Relaxed structures from a DFT study of these cases:
- Hf(NO3)4 adsorbed on a full inhibitor layer of aniline (bound by aniline → C6H6N* + ½ H2; 1.9 per nm²) on bare Ru(0001)
- the reaction Hf(NO3)4 → HfN4O12* (with its ring open) at a full inhibitor layer of aniline (bound by aniline → C6H6N* + ½ H2; 1.9 per nm²) on bare Ru(0001)
- the reaction Hf(NO3)4 → HfN4O12* (with its ring open) at a full inhibitor layer of aniline (bound by aniline → C6H6N* + ½ H2; 1.9 per nm²), less one molecule per cell, on bare Ru(0001)

They can include metastable forms and reference structures, such as a clean host or a free molecule. Learned potentials proposed many of the starting structures, and made any amorphous part.

A slab (C18H18HfN7O12Ru100), relaxed in r2SCAN+rVV10 with the first 50 atoms held:
156
Lattice="13.485 0 0 -6.7425 11.6784 0 0 0 25" pbc="T T F"
Ru 0 1.557 6
Ru 2.697 1.557 6
Ru 5.394 1.557 6
Ru 8.091 1.557 6
Ru 10.788 1.557 6
Ru -1.349 3.893 6
Ru 1.348 3.893 6
Ru 4.045 3.893 6
Ru 6.742 3.893 6
Ru 9.439 3.893 6
Ru -2.697 6.229 6
Ru 0 6.229 6
Ru 2.697 6.229 6
Ru 5.394 6.229 6
Ru 8.091 6.229 6
Ru -4.046 8.564 6
Ru -1.349 8.564 6
Ru 1.348 8.564 6
Ru 4.045 8.564 6
Ru 6.742 8.564 6
Ru -5.394 10.9 6
Ru -2.697 10.9 6
Ru 0 10.9 6
Ru 2.697 10.9 6
Ru 5.394 10.9 6
Ru 1.348 0.779 8.126
Ru 4.045 0.779 8.126
Ru 6.742 0.779 8.126
Ru 9.439 0.779 8.126
Ru 12.136 0.779 8.126
Ru 0 3.114 8.126
Ru 2.697 3.114 8.126
Ru 5.394 3.114 8.126
Ru 8.091 3.114 8.126
Ru 10.788 3.114 8.126
Ru -1.349 5.45 8.126
Ru 1.348 5.45 8.126
Ru 4.045 5.45 8.126
Ru 6.742 5.45 8.126
Ru 9.439 5.45 8.126
Ru -2.697 7.786 8.126
Ru 0 7.786 8.126
Ru 2.697 7.786 8.126
Ru 5.394 7.786 8.126
Ru 8.091 7.786 8.126
Ru -4.046 10.121 8.126
Ru -1.349 10.121 8.126
Ru 1.348 10.121 8.126
Ru 4.045 10.121 8.126
Ru 6.742 10.121 8.126
Ru 2.684 1.561 10.237
Ru 10.805 1.56 10.246
Ru -1.342 3.901 10.23
Ru 1.346 3.899 10.242
Ru 5.401 6.226 10.233
Ru -1.353 8.55 10.248
Ru 1.346 8.57 10.232
Ru -2.706 10.9 10.217
Ru -0.014 10.915 10.245
Ru 2.711 10.908 10.242
Ru -0.006 1.551 10.257
Ru 5.393 1.555 10.253
Ru 8.085 1.551 10.263
Ru 4.057 3.897 10.255
Ru 6.755 3.877 10.268
Ru 9.442 3.896 10.253
Ru -2.705 6.227 10.265
Ru 0.004 6.22 10.269
Ru 2.706 6.225 10.263
Ru 8.086 6.224 10.268
Ru -4.047 8.559 10.26
Ru 4.051 8.56 10.267
Ru 6.742 8.559 10.252
Ru -5.394 10.902 10.256
Ru 5.397 10.896 10.268
Ru 12.181 0.74 12.294
Ru 1.343 0.765 12.302
Ru 4.015 0.826 12.303
Ru 6.717 0.761 12.332
Ru 9.461 0.782 12.281
Ru 0.043 3.077 12.331
Ru 2.709 3.126 12.263
Ru 5.4 3.118 12.292
Ru 8.116 3.073 12.346
Ru 10.825 3.131 12.305
Ru 1.392 5.449 12.334
Ru 4.071 5.438 12.325
Ru 9.462 5.466 12.29
Ru -2.702 7.779 12.289
Ru 0.019 7.817 12.279
Ru 2.631 7.807 12.28
Ru 5.41 7.791 12.32
Ru 8.105 7.783 12.346
Ru -4.064 10.109 12.33
Ru -1.359 10.099 12.289
Ru 1.373 10.131 12.265
Ru 4.042 10.12 12.338
Ru 6.726 10.146 12.286
Ru 6.782 5.39 12.35
Ru -1.363 5.506 12.373
O 1.801 8.253 14.268
N 1.911 9.586 14.271
C 2.765 0.126 14.39
N 6.455 0.59 14.415
C 4.047 0.776 14.433
O 9.417 0.869 14.382
C -1.031 2.651 14.385
C 11.193 3.348 14.431
C 5.744 4.708 14.423
C 0.203 4.8 14.445
C 6.878 6.927 14.446
C -2.909 9.593 14.441
O 3.398 9.929 14.418
C -1.597 10.195 14.43
C -1.497 11.646 14.396
O 8.213 2.751 14.547
C 0.21 3.348 14.451
C -2.275 4.79 14.454
C 4.458 5.348 14.489
N 1.397 5.431 14.46
C -1.055 5.52 14.515
C 6.944 5.482 14.494
C 4.408 6.769 14.498
C 5.587 7.582 14.463
N 8.003 7.691 14.477
C -4.094 10.378 14.489
H 12.452 1.594 14.639
H 1.885 0.708 14.681
H 5.82 3.65 14.688
H 1.294 6.403 14.75
H 8.796 7.107 14.744
H -2.984 8.55 14.745
H 0.392 11.568 14.714
H 10.295 5.286 14.777
H 3.49 7.245 14.81
H -5.011 9.929 14.85
H 4.135 1.769 14.861
H 1.09 2.877 14.877
H 3.598 4.808 14.868
H 7.852 5.025 14.87
H -1.033 6.531 14.912
H 5.545 8.579 14.889
H -0.775 9.66 14.895
H 10.412 2.886 15.003
N 8.691 1.74 15.071
O 1.425 10.103 15.466
O 5.268 11.213 15.682
Hf 3.093 11.168 16.073
O 8.639 1.417 16.309
N 12.299 0.331 16.669
O -0.069 0.661 16.932
O 11.253 0.746 17.291
O 3.74 9.564 17.422
O 2.139 10.867 18.026
N 2.861 9.842 18.334
O 2.733 9.218 19.335

A slab (C18H18HfN7O12Ru100), relaxed in r2SCAN+rVV10 with the first 50 atoms held:
156
Lattice="13.485 0 0 -6.7425 11.6784 0 0 0 25" pbc="T T F"
Ru 0 1.557 6
Ru 2.697 1.557 6
Ru 5.394 1.557 6
Ru 8.091 1.557 6
Ru 10.788 1.557 6
Ru -1.349 3.893 6
Ru 1.348 3.893 6
Ru 4.045 3.893 6
Ru 6.742 3.893 6
Ru 9.439 3.893 6
Ru -2.697 6.229 6
Ru 0 6.229 6
Ru 2.697 6.229 6
Ru 5.394 6.229 6
Ru 8.091 6.229 6
Ru -4.046 8.564 6
Ru -1.349 8.564 6
Ru 1.348 8.564 6
Ru 4.045 8.564 6
Ru 6.742 8.564 6
Ru -5.394 10.9 6
Ru -2.697 10.9 6
Ru 0 10.9 6
Ru 2.697 10.9 6
Ru 5.394 10.9 6
Ru 1.348 0.779 8.126
Ru 4.045 0.779 8.126
Ru 6.742 0.779 8.126
Ru 9.439 0.779 8.126
Ru 12.136 0.779 8.126
Ru 0 3.114 8.126
Ru 2.697 3.114 8.126
Ru 5.394 3.114 8.126
Ru 8.091 3.114 8.126
Ru 10.788 3.114 8.126
Ru -1.349 5.45 8.126
Ru 1.348 5.45 8.126
Ru 4.045 5.45 8.126
Ru 6.742 5.45 8.126
Ru 9.439 5.45 8.126
Ru -2.697 7.786 8.126
Ru 0 7.786 8.126
Ru 2.697 7.786 8.126
Ru 5.394 7.786 8.126
Ru 8.091 7.786 8.126
Ru -4.046 10.121 8.126
Ru -1.349 10.121 8.126
Ru 1.348 10.121 8.126
Ru 4.045 10.121 8.126
Ru 6.742 10.121 8.126
Ru 2.681 1.563 10.235
Ru 10.8 1.56 10.243
Ru -1.343 3.898 10.228
Ru 1.348 3.903 10.237
Ru 5.401 6.223 10.233
Ru -1.352 8.557 10.233
Ru 1.348 8.576 10.245
Ru 6.743 8.554 10.248
Ru -2.706 10.898 10.218
Ru -0.009 10.916 10.24
Ru 8.084 1.545 10.268
Ru -0.004 1.555 10.262
Ru 5.393 1.555 10.253
Ru 4.06 3.898 10.254
Ru 6.757 3.876 10.266
Ru 9.443 3.896 10.253
Ru -2.706 6.225 10.261
Ru 0.005 6.215 10.261
Ru 2.709 6.231 10.268
Ru 8.087 6.227 10.268
Ru -4.05 8.56 10.259
Ru 4.041 8.562 10.271
Ru -5.391 10.905 10.258
Ru 2.705 10.9 10.253
Ru 5.391 10.892 10.263
Ru 1.349 0.765 12.301
Ru 4.012 0.83 12.297
Ru 6.712 0.77 12.336
Ru 9.448 0.786 12.287
Ru 12.191 0.758 12.285
Ru 0.049 3.087 12.335
Ru 2.709 3.133 12.26
Ru 5.403 3.118 12.291
Ru 8.129 3.067 12.337
Ru 10.83 3.127 12.302
Ru 4.073 5.437 12.331
Ru 1.392 5.464 12.333
Ru 9.463 5.465 12.288
Ru -2.698 7.782 12.279
Ru -0.023 7.792 12.252
Ru 2.639 7.821 12.316
Ru 5.41 7.777 12.31
Ru 8.102 7.78 12.346
Ru -4.057 10.106 12.339
Ru -1.361 10.102 12.29
Ru 4.098 10.146 12.334
Ru 6.742 10.145 12.278
Ru 6.786 5.384 12.351
Ru -1.363 5.504 12.365
Ru 1.345 10.103 12.352
N 1.595 9.547 14.184
O 2.025 8.327 14.333
O 4.298 10.448 14.329
C 2.743 0.154 14.388
N 6.429 0.631 14.419
C 4.026 0.802 14.427
O 9.401 0.878 14.413
C -0.962 2.653 14.388
C 11.242 3.318 14.418
C 5.797 4.653 14.411
C -2.262 4.758 14.444
C 0.216 4.833 14.444
C 6.881 6.9 14.441
C -1.617 10.225 14.436
C -1.516 11.676 14.397
C 0.258 3.381 14.454
C 4.495 5.268 14.493
C -1.062 5.52 14.507
N 1.393 5.493 14.458
C 6.977 5.457 14.492
C 4.417 6.682 14.519
C 5.576 7.525 14.453
N 7.99 7.688 14.47
C -2.931 9.623 14.454
C -4.115 10.406 14.497
O 8.234 2.748 14.56
H 1.868 0.743 14.678
H 12.541 1.605 14.674
H 5.899 3.597 14.675
H 1.266 6.471 14.723
H 8.794 7.126 14.749
H 0.383 11.635 14.741
H 4.119 1.799 14.846
H 10.295 5.228 14.771
H -3.005 8.583 14.768
H 1.155 2.935 14.873
H 3.654 4.706 14.882
H 7.895 5.017 14.864
H -1.068 6.527 14.915
H 3.507 7.13 14.879
H 5.51 8.526 14.865
H -0.805 9.693 14.92
H -5.032 9.956 14.858
H 10.48 2.834 14.996
N 8.696 1.739 15.115
O 1.549 10.213 15.326
Hf 3.443 11.01 15.903
O 8.585 1.461 16.312
O 11.238 1.132 16.619
O 3.615 8.977 16.768
O 5.466 10.926 16.931
N 12.313 0.515 17.014
O -0.196 1.095 17.386
N 3.019 9.266 17.876
O 2.685 10.508 17.96
O 2.791 8.461 18.726

A slab (C12H12HfN6O12Ru100), relaxed in r2SCAN+rVV10 with the first 50 atoms held:
143
Lattice="13.485 0 0 -6.7425 11.6784 0 0 0 25" pbc="T T F"
Ru 0 1.557 6
Ru 2.697 1.557 6
Ru 5.394 1.557 6
Ru 8.091 1.557 6
Ru 10.788 1.557 6
Ru -1.349 3.893 6
Ru 1.348 3.893 6
Ru 4.045 3.893 6
Ru 6.742 3.893 6
Ru 9.439 3.893 6
Ru -2.697 6.229 6
Ru 0 6.229 6
Ru 2.697 6.229 6
Ru 5.394 6.229 6
Ru 8.091 6.229 6
Ru -4.046 8.564 6
Ru -1.349 8.564 6
Ru 1.348 8.564 6
Ru 4.045 8.564 6
Ru 6.742 8.564 6
Ru -5.394 10.9 6
Ru -2.697 10.9 6
Ru 0 10.9 6
Ru 2.697 10.9 6
Ru 5.394 10.9 6
Ru 1.348 0.779 8.126
Ru 4.045 0.779 8.126
Ru 6.742 0.779 8.126
Ru 9.439 0.779 8.126
Ru 12.136 0.779 8.126
Ru 0 3.114 8.126
Ru 2.697 3.114 8.126
Ru 5.394 3.114 8.126
Ru 8.091 3.114 8.126
Ru 10.788 3.114 8.126
Ru -1.349 5.45 8.126
Ru 1.348 5.45 8.126
Ru 4.045 5.45 8.126
Ru 6.742 5.45 8.126
Ru 9.439 5.45 8.126
Ru -2.697 7.786 8.126
Ru 0 7.786 8.126
Ru 2.697 7.786 8.126
Ru 5.394 7.786 8.126
Ru 8.091 7.786 8.126
Ru -4.046 10.121 8.126
Ru -1.349 10.121 8.126
Ru 1.348 10.121 8.126
Ru 4.045 10.121 8.126
Ru 6.742 10.121 8.126
Ru -0.006 1.556 10.228
Ru -1.347 3.909 10.235
Ru 9.415 3.898 10.233
Ru 2.701 6.229 10.238
Ru 5.388 6.231 10.23
Ru -2.695 10.9 10.228
Ru 5.392 1.55 10.26
Ru 8.096 1.55 10.261
Ru 10.792 1.534 10.252
Ru 2.695 1.564 10.257
Ru 1.369 3.904 10.252
Ru 4.046 3.893 10.26
Ru 6.735 3.882 10.257
Ru -2.689 6.231 10.257
Ru 0.007 6.228 10.25
Ru 8.076 6.239 10.277
Ru -4.047 8.563 10.266
Ru -1.345 8.558 10.256
Ru 1.346 8.573 10.25
Ru 4.049 8.576 10.254
Ru 6.746 8.563 10.255
Ru -5.396 10.904 10.263
Ru 0 10.906 10.252
Ru 2.701 10.908 10.27
Ru 5.392 10.907 10.252
Ru 10.739 3.098 12.237
Ru 1.327 0.772 12.28
Ru 4.047 0.8 12.31
Ru 6.769 0.79 12.336
Ru -0.031 3.083 12.25
Ru 2.675 3.121 12.339
Ru 5.393 3.108 12.295
Ru 8.082 3.118 12.268
Ru -1.397 5.416 12.314
Ru 6.755 5.407 12.33
Ru 4.036 5.453 12.326
Ru 9.445 5.459 12.276
Ru -2.693 7.776 12.291
Ru 0.05 7.776 12.317
Ru 5.387 7.828 12.335
Ru 2.715 7.853 12.276
Ru -4.041 10.124 12.328
Ru -1.313 10.075 12.34
Ru 1.388 10.096 12.283
Ru 4.058 10.147 12.288
Ru 6.724 10.143 12.289
Ru 9.458 0.752 12.351
Ru 12.21 0.816 12.353
Ru 1.328 5.465 12.367
Ru 8.109 7.79 12.358
O -0.524 2.156 13.971
O -1.743 5.188 14.199
N 0.8 6.016 14.228
O 0.396 7.244 14.348
C 4.232 0.664 14.438
N 6.643 0.768 14.445
O 10.509 2.915 14.425
O 2.202 3.208 14.398
C 5.462 4.85 14.443
C 4.34 7.04 14.437
C -2.406 9.48 14.433
C -3.714 11.56 14.44
C -1.223 11.673 14.428
C 6.748 5.484 14.489
C 4.245 5.607 14.478
C 6.829 6.932 14.45
N 8.014 7.598 14.479
C 5.604 7.713 14.47
C -3.687 10.135 14.477
C -1.182 10.222 14.488
O 9.752 0.849 14.57
H 2.111 0.378 14.75
H 5.413 3.794 14.717
H 3.456 7.61 14.726
H -2.358 8.421 14.706
H 7.454 0.242 14.769
H 8.767 6.964 14.755
H 4.202 1.652 14.88
H 7.595 4.938 14.899
H 3.354 5.148 14.886
H 5.67 8.712 14.887
H -4.536 9.584 14.867
H -0.283 9.741 14.864
N 10.451 1.766 15.036
Hf -0.964 3.71 15.257
O 0.596 5.301 15.26
N 2.09 2.605 15.517
O 11.186 1.65 16.023
O 0.984 2.757 16.067
O 10.832 4.41 16.591
O -0.762 3.917 17.457
N -1.963 4.339 17.672
O -2.379 4.63 18.75

A slab (C12H12HfN6O12Ru100), relaxed in r2SCAN+rVV10 with the first 50 atoms held:
143
Lattice="13.485 0 0 -6.7425 11.6784 0 0 0 25" pbc="T T F"
Ru 0 1.557 6
Ru 2.697 1.557 6
Ru 5.394 1.557 6
Ru 8.091 1.557 6
Ru 10.788 1.557 6
Ru -1.349 3.893 6
Ru 1.348 3.893 6
Ru 4.045 3.893 6
Ru 6.742 3.893 6
Ru 9.439 3.893 6
Ru -2.697 6.229 6
Ru 0 6.229 6
Ru 2.697 6.229 6
Ru 5.394 6.229 6
Ru 8.091 6.229 6
Ru -4.046 8.564 6
Ru -1.349 8.564 6
Ru 1.348 8.564 6
Ru 4.045 8.564 6
Ru 6.742 8.564 6
Ru -5.394 10.9 6
Ru -2.697 10.9 6
Ru 0 10.9 6
Ru 2.697 10.9 6
Ru 5.394 10.9 6
Ru 1.348 0.779 8.126
Ru 4.045 0.779 8.126
Ru 6.742 0.779 8.126
Ru 9.439 0.779 8.126
Ru 12.136 0.779 8.126
Ru 0 3.114 8.126
Ru 2.697 3.114 8.126
Ru 5.394 3.114 8.126
Ru 8.091 3.114 8.126
Ru 10.788 3.114 8.126
Ru -1.349 5.45 8.126
Ru 1.348 5.45 8.126
Ru 4.045 5.45 8.126
Ru 6.742 5.45 8.126
Ru 9.439 5.45 8.126
Ru -2.697 7.786 8.126
Ru 0 7.786 8.126
Ru 2.697 7.786 8.126
Ru 5.394 7.786 8.126
Ru 8.091 7.786 8.126
Ru -4.046 10.121 8.126
Ru -1.349 10.121 8.126
Ru 1.348 10.121 8.126
Ru 4.045 10.121 8.126
Ru 6.742 10.121 8.126
Ru -0.011 1.546 10.242
Ru 10.776 1.568 10.246
Ru -1.375 3.899 10.239
Ru 1.366 3.9 10.178
Ru 6.745 3.879 10.248
Ru 0.008 6.231 10.24
Ru 2.705 6.242 10.248
Ru 5.396 6.232 10.222
Ru -1.34 8.554 10.245
Ru 4.042 8.56 10.247
Ru -2.698 10.894 10.248
Ru 0.003 10.902 10.244
Ru 5.399 10.907 10.245
Ru 5.396 1.545 10.256
Ru 8.094 1.55 10.258
Ru 2.694 1.551 10.264
Ru 4.059 3.89 10.265
Ru 9.436 3.899 10.257
Ru -2.71 6.232 10.257
Ru 8.085 6.234 10.269
Ru -4.052 8.57 10.269
Ru 1.342 8.569 10.271
Ru 6.748 8.561 10.271
Ru -5.395 10.902 10.271
Ru 2.698 10.908 10.257
Ru 0.017 3.169 12.205
Ru 4.037 0.783 12.306
Ru 6.757 0.809 12.332
Ru 9.439 0.753 12.29
Ru 2.671 3.139 12.293
Ru 5.389 3.095 12.297
Ru 8.134 3.1 12.28
Ru 10.803 3.123 12.336
Ru 1.359 5.421 12.274
Ru 4.051 5.45 12.338
Ru 6.766 5.394 12.314
Ru 9.461 5.438 12.285
Ru -1.342 5.487 12.309
Ru 0.042 7.729 12.312
Ru -2.707 7.792 12.278
Ru 2.673 7.812 12.301
Ru 5.383 7.802 12.319
Ru 1.397 10.12 12.292
Ru 4.009 10.118 12.27
Ru 6.705 10.146 12.331
Ru 12.104 0.724 12.367
Ru 1.329 0.857 12.363
Ru 8.107 7.765 12.361
Ru -4.02 10.137 12.377
Ru -1.301 10.056 12.373
O 1.222 3.921 13.73
O -0.641 6.445 14.132
N 12.461 0.146 14.244
O 1.202 1.422 14.27
C 5.504 0.063 14.429
C 4.121 0.495 14.448
N 6.504 0.998 14.423
O 11.5 3.184 14.385
C 5.425 4.76 14.439
C 4.282 6.93 14.449
C 6.771 6.855 14.438
O 6.258 10.658 14.37
C 6.706 5.409 14.475
C 4.203 5.503 14.5
N 7.957 7.527 14.467
C 5.538 7.624 14.453
C -2.003 9.361 14.464
C -3.381 9.793 14.537
C -0.948 10.319 14.501
C -3.658 11.166 14.552
H 5.396 3.699 14.701
H 8.706 6.883 14.73
H 3.392 7.494 14.732
H 7.369 0.619 14.806
H -1.765 8.342 14.75
H 0.045 10.021 14.827
H 3.916 1.469 14.886
H 7.558 4.863 14.872
H 3.311 5.026 14.89
H 5.595 8.622 14.873
H -4.14 9.112 14.902
H -4.631 11.492 14.881
Hf 0.171 2.762 15.173
O 12.398 0.823 15.304
N -0.12 6.172 15.299
N 10.842 3.202 15.541
O 9.648 3.35 15.575
O -0.242 5.001 15.662
O 2.021 3.388 16.251
O 11.607 3.061 16.515
O 0.642 2.064 17.216
N 1.773 2.676 17.299
O 2.51 2.588 18.23

A slab (C12H12HfN6O12Ru100), relaxed in r2SCAN+rVV10 with the first 50 atoms held:
143
Lattice="13.485 0 0 -6.7425 11.6784 0 0 0 25" pbc="T T F"
Ru 0 1.557 6
Ru 2.697 1.557 6
Ru 5.394 1.557 6
Ru 8.091 1.557 6
Ru 10.788 1.557 6
Ru -1.349 3.893 6
Ru 1.348 3.893 6
Ru 4.045 3.893 6
Ru 6.742 3.893 6
Ru 9.439 3.893 6
Ru -2.697 6.229 6
Ru 0 6.229 6
Ru 2.697 6.229 6
Ru 5.394 6.229 6
Ru 8.091 6.229 6
Ru -4.046 8.564 6
Ru -1.349 8.564 6
Ru 1.348 8.564 6
Ru 4.045 8.564 6
Ru 6.742 8.564 6
Ru -5.394 10.9 6
Ru -2.697 10.9 6
Ru 0 10.9 6
Ru 2.697 10.9 6
Ru 5.394 10.9 6
Ru 1.348 0.779 8.126
Ru 4.045 0.779 8.126
Ru 6.742 0.779 8.126
Ru 9.439 0.779 8.126
Ru 12.136 0.779 8.126
Ru 0 3.114 8.126
Ru 2.697 3.114 8.126
Ru 5.394 3.114 8.126
Ru 8.091 3.114 8.126
Ru 10.788 3.114 8.126
Ru -1.349 5.45 8.126
Ru 1.348 5.45 8.126
Ru 4.045 5.45 8.126
Ru 6.742 5.45 8.126
Ru 9.439 5.45 8.126
Ru -2.697 7.786 8.126
Ru 0 7.786 8.126
Ru 2.697 7.786 8.126
Ru 5.394 7.786 8.126
Ru 8.091 7.786 8.126
Ru -4.046 10.121 8.126
Ru -1.349 10.121 8.126
Ru 1.348 10.121 8.126
Ru 4.045 10.121 8.126
Ru 6.742 10.121 8.126
Ru 10.799 1.532 10.249
Ru 2.686 1.56 10.246
Ru 5.391 1.55 10.249
Ru -1.312 3.884 10.235
Ru 1.348 3.9 10.248
Ru 6.735 3.882 10.249
Ru 9.425 3.894 10.187
Ru -2.692 6.233 10.249
Ru 0.013 6.227 10.241
Ru 5.388 6.227 10.222
Ru 6.741 8.552 10.246
Ru -2.692 10.896 10.233
Ru 5.393 10.904 10.245
Ru 8.097 1.544 10.265
Ru 0.007 1.564 10.253
Ru 4.048 3.894 10.255
Ru 2.697 6.233 10.261
Ru 8.087 6.24 10.263
Ru -4.034 8.564 10.284
Ru -1.355 8.558 10.26
Ru 1.347 8.566 10.268
Ru 4.036 8.551 10.252
Ru -5.381 10.905 10.258
Ru -0.003 10.899 10.272
Ru 2.7 10.9 10.261
Ru 10.782 3.138 12.212
Ru 1.352 0.794 12.3
Ru 4.01 0.848 12.321
Ru 6.741 0.813 12.319
Ru 0.002 3.105 12.346
Ru 5.401 3.115 12.281
Ru 8.129 3.116 12.288
Ru 2.661 3.155 12.272
Ru 4.03 5.439 12.344
Ru 6.753 5.416 12.331
Ru 9.448 5.384 12.262
Ru 1.339 5.451 12.295
Ru -2.668 7.714 12.343
Ru 0.051 7.793 12.289
Ru 2.645 7.793 12.306
Ru 5.396 7.796 12.308
Ru 8.103 7.79 12.345
Ru -4.033 10.139 12.339
Ru 1.369 10.085 12.294
Ru 4.055 10.119 12.317
Ru 6.768 10.11 12.254
Ru 12.164 0.703 12.376
Ru 9.43 0.803 12.392
Ru -1.332 5.443 12.351
Ru -1.323 10.112 12.362
O 9.553 3.809 13.733
N 11.83 0.043 14.227
N -1.982 5.765 14.239
O 9.439 1.185 14.335
O -2.504 6.964 14.346
O 4.583 10.532 14.322
C 5.411 0.249 14.429
C 2.908 0.272 14.389
C 4.155 0.975 14.445
N 6.558 0.982 14.398
O -0.689 2.976 14.402
C 4.343 6.939 14.445
C 6.839 6.964 14.433
C 5.573 7.677 14.44
N 7.987 7.693 14.45
C 5.584 4.818 14.451
C 4.322 5.507 14.498
C 6.831 5.516 14.487
C -3.879 10.517 14.505
C -1.374 10.477 14.53
H 2.007 0.838 14.649
C -2.642 9.822 14.582
H 5.612 3.76 14.717
H 3.44 7.475 14.739
H 7.39 0.511 14.758
H 4.176 1.994 14.817
H 8.782 7.126 14.751
H 3.463 5.007 14.934
H 7.716 5.003 14.852
H 5.582 8.678 14.854
H -2.663 8.804 14.936
H -4.764 10.031 14.9
H -0.51 9.976 14.957
Hf 10.606 2.548 15.081
O -2.139 5.044 15.226
O 11.87 0.676 15.319
N -0.128 3.067 15.597
O 1.06 3.221 15.721
O 9.216 3.577 16.405
O -0.966 2.963 16.518
O 10.036 1.721 17.096
N 9.231 2.679 17.35
O 8.557 2.759 18.328
